Relaxed crystal structures

PbLaO2Cl (Cmcm), relaxed in r2SCAN:
{"group": "Cmcm", "cell": {"a": 5.713, "b": 12.288, "c": 5.757}, "sites": [["Pb", "4c", 0, 0.4055, 0.25], ["La", "4c", 0, 0.0985, 0.25], ["O", "8e", 0.2453, 0, 0], ["Cl", "4c", 0, 0.7498, 0.25]]}

PbLaO2Cl (P21/m), relaxed in r2SCAN:
{"group": "P2_1/m", "cell": {"a": 7.054, "b": 4.105, "c": 8.34, "beta": 108.7}, "sites": [["La", "2e", 0.172, 0.25, 0.4206], ["Pb", "2e", 0.1746, 0.25, 0.9255], ["O", "2e", 1.0086, 0.25, 0.1254], ["O", "2e", 0.9967, 0.25, 0.6231], ["Cl", "2e", 0.5521, 0.25, 0.3305]]}

PbLaO2Cl (C2/m), relaxed in r2SCAN:
{"group": "C2/m", "cell": {"a": 13.484, "b": 3.972, "c": 8.396, "beta": 109.14}, "sites": [["La", "4i", 0.1589, 0, 0.0811], ["Pb", "4i", 0.1562, 0, 0.5693], ["O", "4i", 0.2442, 0, 0.3726], ["O", "4i", 0.2472, 0, 0.878], ["Cl", "4i", 0.0021, 0.5, 0.1975]]}

PbAcO2Cl (Cmcm), relaxed in r2SCAN:
{"group": "Cmcm", "cell": {"a": 5.782, "b": 12.604, "c": 5.828}, "sites": [["Pb", "4c", 0, 0.4106, 0.25], ["Ac", "4c", 0, 0.1051, 0.25], ["O", "8e", 0.2491, 0, 0], ["Cl", "4c", 0, 0.7506, 0.25]]}

CaBiO2Cl (Cmcm), relaxed in r2SCAN:
{"group": "Cmcm", "cell": {"a": 5.593, "b": 12.071, "c": 5.527}, "sites": [["Ca", "4c", 0, 0.4046, 0.25], ["Bi", "4c", 0, 0.0878, 0.25], ["O", "8e", 0.2397, 0, 0], ["Cl", "4c", 0, 0.744, 0.25]]}

PbLaO2Cl (C2/m), relaxed in r2SCAN:
{"group": "C2/m", "cell": {"a": 12.879, "b": 4.074, "c": 8.099, "beta": 107.33}, "sites": [["La", "4i", 0.1487, 0, 0.329], ["Pb", "4i", 0.1587, 0, 0.8328], ["O", "4i", 0.2426, 0, 0.1251], ["O", "4i", 0.2601, 0, 0.6222], ["Cl", "2b", 0, 0.5, 0], ["Cl", "2d", 0, 0.5, 0.5]]}

PbLaO2Cl (P4/mmm), relaxed in r2SCAN:
{"group": "P4/mmm", "cell": {"a": 4.118, "c": 12.585}, "sites": [["La", "2h", 0.5, 0.5, 0.171], ["Pb", "2g", 0, 0, 0.3547], ["O", "4i", 0, 0.5, 0.2501], ["Cl", "1a", 0, 0, 0], ["Cl", "1d", 0.5, 0.5, 0.5]]}

BiCdO2Cl (P21/m), relaxed in r2SCAN:
{"group": "P2_1/m", "cell": {"a": 6.121, "b": 4.153, "c": 7.612, "beta": 100.8}, "sites": [["Cd", "2e", 0.1596, 0.25, 0.4059], ["Bi", "2e", 0.1888, 0.25, 0.9031], ["O", "2e", 0.9574, 0.25, 0.0933], ["O", "2e", 0.9885, 0.25, 0.6459], ["Cl", "2e", 0.5389, 0.25, 0.3142]]}
